Relaxed structures: Pnma Sr3SiO(100) on Pnma Sr3GeO(100)

1 cell of Sr3SiO(100) on 1 of Sr3GeO(100), with [001] along [001]; the film is strained by +0.1% and +0.1% in the plane and +0.0% along its normal. The learned potential PET-MAD placed the film on the substrate, for up to three pairs of terminations. DFT then relaxed up to 6 Å on each side of the interface, with the rest of the substrate held and the rest of the film rigid, and the same atoms of each slab alone.

The interface (14 Ge, 28 O, 14 Si and 84 Sr atoms), relaxed in r2SCAN+rVV10:
140
Lattice="7.1282 0 0 0 10.0686 0 0 0 64" pbc="T T F"
Sr 1.279 0.061 7.641
Sr 1.278 4.978 7.639
Sr 3.939 2.519 8.716
O 3.374 0.057 8.937
O 3.373 4.974 8.934
Sr 3.493 7.553 8.969
Ge 0.22 7.553 9.059
Ge 0.11 2.516 9.166
Sr 5.58 5.208 10.39
Sr 5.577 9.895 10.391
Sr 2.047 0.258 11.003
Sr 2.046 4.777 11.001
Ge 3.642 7.553 12.353
O 7.118 0.014 12.492
Sr 6.74 2.518 12.483
O 7.119 5.019 12.49
Sr 0.336 7.552 12.464
Ge 3.582 2.519 12.665
Sr 5.174 5.329 14.087
Sr 5.174 9.774 14.087
Sr 1.61 0.295 14.429
Sr 1.61 4.74 14.429
Ge 7.101 7.551 15.92
O 3.564 0 16.037
Sr 3.969 2.517 15.992
O 3.564 5.034 16.037
Sr 3.159 7.551 16.082
Ge 0.027 2.517 16.155
Sr 5.518 5.329 17.646
Sr 5.518 9.774 17.646
Sr 1.954 0.295 17.988
Sr 1.954 4.74 17.988
Ge 3.591 7.551 19.479
O 0 0 19.596
Sr 6.723 2.517 19.551
O 0 5.034 19.596
Sr 0.405 7.551 19.641
Ge 3.537 2.517 19.713
Sr 5.174 5.329 21.204
Sr 5.174 9.774 21.204
Sr 1.61 0.295 21.546
Sr 1.61 4.74 21.546
Ge 7.101 7.551 23.037
Sr 3.969 2.517 23.109
O 3.564 0 23.154
O 3.564 5.034 23.154
Sr 3.159 7.551 23.199
Ge 0.027 2.517 23.271
Sr 5.518 5.329 24.762
Sr 5.518 9.774 24.762
Sr 1.954 0.295 25.104
Sr 1.954 4.74 25.104
Ge 3.582 7.552 26.596
Sr 6.729 2.516 26.676
O 7.124 5.035 26.705
Sr 0.394 7.55 26.744
O 7.124 10.066 26.705
Ge 3.538 2.517 26.815
Sr 5.157 5.319 28.303
Sr 5.163 9.78 28.307
Sr 1.6 0.285 28.656
Sr 1.595 4.745 28.659
Ge 7.1 7.55 30.144
Sr 3.945 2.514 30.23
O 3.557 5.032 30.253
Sr 3.165 7.548 30.294
O 3.557 10.065 30.253
Ge 0.013 2.514 30.357
Sr 5.522 5.316 31.848
Sr 5.517 9.779 31.853
Sr 1.954 0.277 32.207
Sr 1.96 4.75 32.211
Si 3.575 7.547 33.69
Sr 6.733 2.513 33.77
O 7.119 5.03 33.798
Sr 0.375 7.547 33.84
O 7.118 10.064 33.798
Si 3.535 2.511 33.902
Sr 5.152 5.31 35.393
Sr 5.154 9.782 35.396
Sr 1.59 0.278 35.749
Sr 1.588 4.746 35.752
Si 7.093 7.545 37.229
Sr 3.94 2.511 37.311
O 3.55 5.027 37.343
O 3.55 10.064 37.343
Si 0.006 2.511 37.445
Sr 3.161 7.546 37.376
Sr 5.51 5.322 38.938
Sr 5.51 9.769 38.939
Sr 1.946 0.287 39.293
Sr 1.945 4.736 39.292
Sr 6.713 2.511 40.848
Si 3.573 7.546 40.776
O 7.114 5.027 40.894
Sr 0.384 7.546 40.938
O 7.112 10.064 40.892
Si 3.525 2.511 41.01
Sr 5.152 5.321 42.493
Sr 5.152 9.77 42.495
Sr 1.588 0.288 42.849
Sr 1.589 4.734 42.847
Si 7.089 7.545 44.331
Sr 3.948 2.511 44.404
O 3.548 5.029 44.448
O 3.55 10.062 44.449
Sr 3.149 7.546 44.492
Si 0.009 2.511 44.566
Sr 5.51 5.322 46.048
Sr 5.51 9.769 46.05
Sr 1.946 0.287 46.404
Sr 1.945 4.736 46.402
Si 3.573 7.546 47.886
Sr 6.713 2.511 47.959
O 7.114 5.027 48.004
Sr 0.384 7.546 48.048
O 7.112 10.064 48.003
Si 3.525 2.511 48.12
Sr 5.152 5.321 49.603
Sr 5.152 9.77 49.605
Sr 1.588 0.288 49.959
Sr 1.589 4.734 49.957
Si 0 7.547 51.373
O 3.54 5.041 51.533
Sr 3.162 7.546 51.544
O 3.54 10.049 51.533
Sr 3.88 2.512 51.562
Si 0.058 2.511 51.675
Sr 5.595 5.277 53.025
Sr 5.594 9.813 53.027
Sr 2.004 0.16 53.645
Sr 2.005 4.863 53.644
Si 3.667 7.543 54.832
Si 3.774 2.515 54.945
Sr 7.049 2.513 55.055
O 6.933 5.082 55.085
O 6.933 10.004 55.087
Sr 0.356 7.547 55.303
Sr 4.841 5.091 56.377
Sr 4.838 10 56.378

The strained slab of Pnma Sr3SiO(100) alone (14 O, 14 Si and 42 Sr atoms), relaxed in r2SCAN+rVV10:
70
Lattice="7.1282 0 0 0 10.0686 0 0 0 38.4" pbc="T T F"
Sr 2.268 0.039 7.25
Sr 2.268 4.978 7.249
Sr 6.786 2.508 8.478
O 0.19 0.04 8.567
O 0.19 4.977 8.566
Sr 0.054 7.543 8.625
Si 3.323 7.543 8.714
Si 3.417 2.509 8.779
Sr 5.115 5.19 10.016
Sr 5.115 9.895 10.017
Sr 1.527 0.214 10.608
Sr 1.527 4.803 10.607
Si 7.05 7.543 11.954
O 3.573 0.002 12.107
Sr 3.919 2.508 12.106
O 3.573 5.014 12.107
Sr 3.234 7.543 12.097
Si 7.097 2.509 12.211
Sr 5.514 5.319 13.69
Sr 5.514 9.766 13.691
Sr 1.951 0.284 14.046
Sr 1.949 4.733 14.044
Si 3.577 7.543 15.528
Sr 6.718 2.508 15.601
O 7.118 5.024 15.646
O 7.116 10.061 15.645
Sr 0.389 7.543 15.69
Si 3.529 2.509 15.762
Sr 5.157 5.318 17.245
Sr 5.157 9.767 17.247
Sr 1.592 0.285 17.601
Sr 1.593 4.731 17.599
Si 7.093 7.543 19.083
Sr 3.953 2.509 19.156
O 3.552 5.026 19.2
Sr 3.154 7.543 19.245
O 3.554 10.059 19.201
Si 0.013 2.509 19.318
Sr 5.514 5.319 20.801
Sr 5.514 9.766 20.802
Sr 1.951 0.284 21.156
Sr 1.949 4.733 21.154
Si 3.577 7.543 22.639
Sr 6.718 2.508 22.711
O 7.118 5.024 22.756
Sr 0.389 7.543 22.8
O 7.116 10.061 22.755
Si 3.529 2.509 22.873
Sr 5.157 5.318 24.355
Sr 5.157 9.767 24.357
Sr 1.592 0.285 24.711
Sr 1.593 4.731 24.709
Si 0.004 7.544 26.125
Sr 3.884 2.509 26.314
O 3.544 5.038 26.285
Sr 3.166 7.544 26.297
O 3.544 10.046 26.285
Si 0.062 2.509 26.427
Sr 5.599 5.274 27.777
Sr 5.599 9.81 27.779
Sr 2.008 0.157 28.397
Sr 2.009 4.86 28.397
Si 3.672 7.54 29.584
Si 3.778 2.512 29.697
Sr 7.053 2.51 29.807
O 6.937 5.08 29.837
O 6.937 10.001 29.839
Sr 0.36 7.544 30.055
Sr 4.845 5.088 31.129
Sr 4.843 9.997 31.13

The interface (14 Ge, 28 O, 14 Si and 84 Sr atoms), relaxed in r2SCAN+rVV10:
140
Lattice="7.1282 0 0 0 10.0686 0 0 0 64" pbc="T T F"
Sr 1.11 0.029 7.232
Sr 6.179 5.039 7.175
Sr 3.781 2.507 8.393
O 4.014 5.009 8.408
Sr 3.358 7.479 8.371
O 3.233 10.053 8.481
Ge 0.01 2.479 8.725
Ge 0.103 7.492 8.697
Sr 5.468 9.826 9.991
Sr 1.79 4.812 10.238
Sr 5.325 5.294 10.405
Sr 1.973 0.207 10.568
Sr 6.764 2.494 12.042
Ge 3.589 7.576 11.976
O 0.009 5.019 12.105
Sr 0.384 7.553 12.108
O 7.096 10.065 12.097
Ge 3.527 2.583 12.163
Sr 5.174 5.329 13.685
Sr 5.174 9.774 13.685
Sr 1.61 0.295 14.027
Sr 1.61 4.74 14.027
Ge 7.101 7.551 15.518
O 3.564 0 15.635
Sr 3.969 2.517 15.59
O 3.564 5.034 15.635
Sr 3.159 7.551 15.68
Ge 0.027 2.517 15.752
Sr 5.518 5.329 17.243
Sr 5.518 9.774 17.243
Sr 1.954 0.295 17.585
Sr 1.954 4.74 17.585
Sr 6.723 2.517 19.148
Ge 3.591 7.551 19.076
O 0 0 19.193
O 0 5.034 19.193
Sr 0.405 7.551 19.238
Ge 3.537 2.517 19.311
Sr 5.174 5.329 20.802
Sr 5.174 9.774 20.802
Sr 1.61 0.295 21.143
Sr 1.61 4.74 21.143
Ge 7.101 7.551 22.634
Sr 3.969 2.517 22.707
O 3.564 0 22.752
O 3.564 5.034 22.752
Sr 3.159 7.551 22.797
Ge 0.027 2.517 22.869
Sr 5.518 5.329 24.36
Sr 5.518 9.774 24.36
Sr 1.954 0.295 24.702
Sr 1.954 4.74 24.702
Ge 3.552 7.553 26.188
Sr 6.828 2.517 26.294
O 0.009 5.046 26.296
Sr 0.368 7.552 26.308
O 0.01 10.056 26.297
Ge 3.532 2.517 26.39
Sr 5.087 5.234 27.768
Sr 5.096 9.866 27.781
Sr 1.49 0.159 28.454
Sr 1.488 4.875 28.451
Sr 3.656 2.513 29.654
Ge 6.88 2.517 29.72
Ge 7.001 7.551 29.688
O 3.661 5.069 29.759
Sr 3.28 7.555 29.754
O 3.663 10.034 29.756
Sr 5.632 5.081 31.213
Sr 5.618 10.02 31.262
Sr 0.663 2.556 32.845
Sr 0.642 7.498 32.901
O 2.617 2.54 34.346
O 2.618 7.512 34.342
Sr 2.98 5.023 34.372
Si 6.411 5.027 34.422
Sr 2.63 10.065 34.449
Si 6.527 10.061 34.386
Sr 4.793 2.358 35.64
Sr 4.793 7.696 35.646
Sr 1.184 2.694 36.323
Sr 1.192 7.361 36.336
Si 2.745 10.06 37.708
O 6.267 2.521 37.8
Sr 5.921 5.026 37.79
O 6.269 7.532 37.801
Sr 6.569 10.062 37.809
Si 2.725 5.026 37.901
Sr 4.32 2.216 39.386
Sr 4.32 7.837 39.385
Sr 0.755 2.802 39.74
Sr 0.757 7.251 39.739
Si 6.257 10.061 41.223
O 2.718 2.511 41.339
Sr 3.117 5.027 41.295
O 2.716 7.543 41.341
Sr 2.317 10.061 41.385
Si 6.305 5.027 41.457
Sr 4.678 2.217 42.942
Sr 4.678 7.836 42.94
Sr 1.114 2.803 43.296
Sr 1.113 7.25 43.294
Si 2.741 10.061 44.778
O 6.28 2.509 44.896
Sr 5.881 5.027 44.851
O 6.282 7.545 44.895
Sr 6.681 10.061 44.94
Si 2.693 5.027 45.013
Sr 4.32 2.216 46.496
Sr 4.32 7.837 46.495
Sr 0.757 7.251 46.849
Sr 0.755 2.802 46.851
Si 6.257 10.061 48.333
O 2.718 2.511 48.45
Sr 3.117 5.027 48.406
O 2.716 7.543 48.451
Sr 2.317 10.061 48.495
Si 6.305 5.027 48.568
Sr 4.678 7.836 50.05
Sr 4.678 2.217 50.052
Sr 1.114 2.803 50.406
Sr 1.113 7.25 50.404
Si 2.702 10.062 51.82
O 6.29 2.496 51.98
Sr 5.95 5.027 52.008
O 6.29 7.556 51.98
Sr 6.668 10.062 51.991
Si 2.643 5.027 52.122
Sr 4.236 2.26 53.474
Sr 4.235 7.793 53.472
Sr 0.698 2.675 54.092
Sr 0.697 7.379 54.091
Si 6.162 10.058 55.279
Si 6.056 5.03 55.392
O 2.897 2.45 55.534
Sr 2.781 5.028 55.502
O 2.897 7.598 55.532
Sr 2.346 10.062 55.75
Sr 4.992 2.447 56.825
Sr 4.989 7.606 56.824
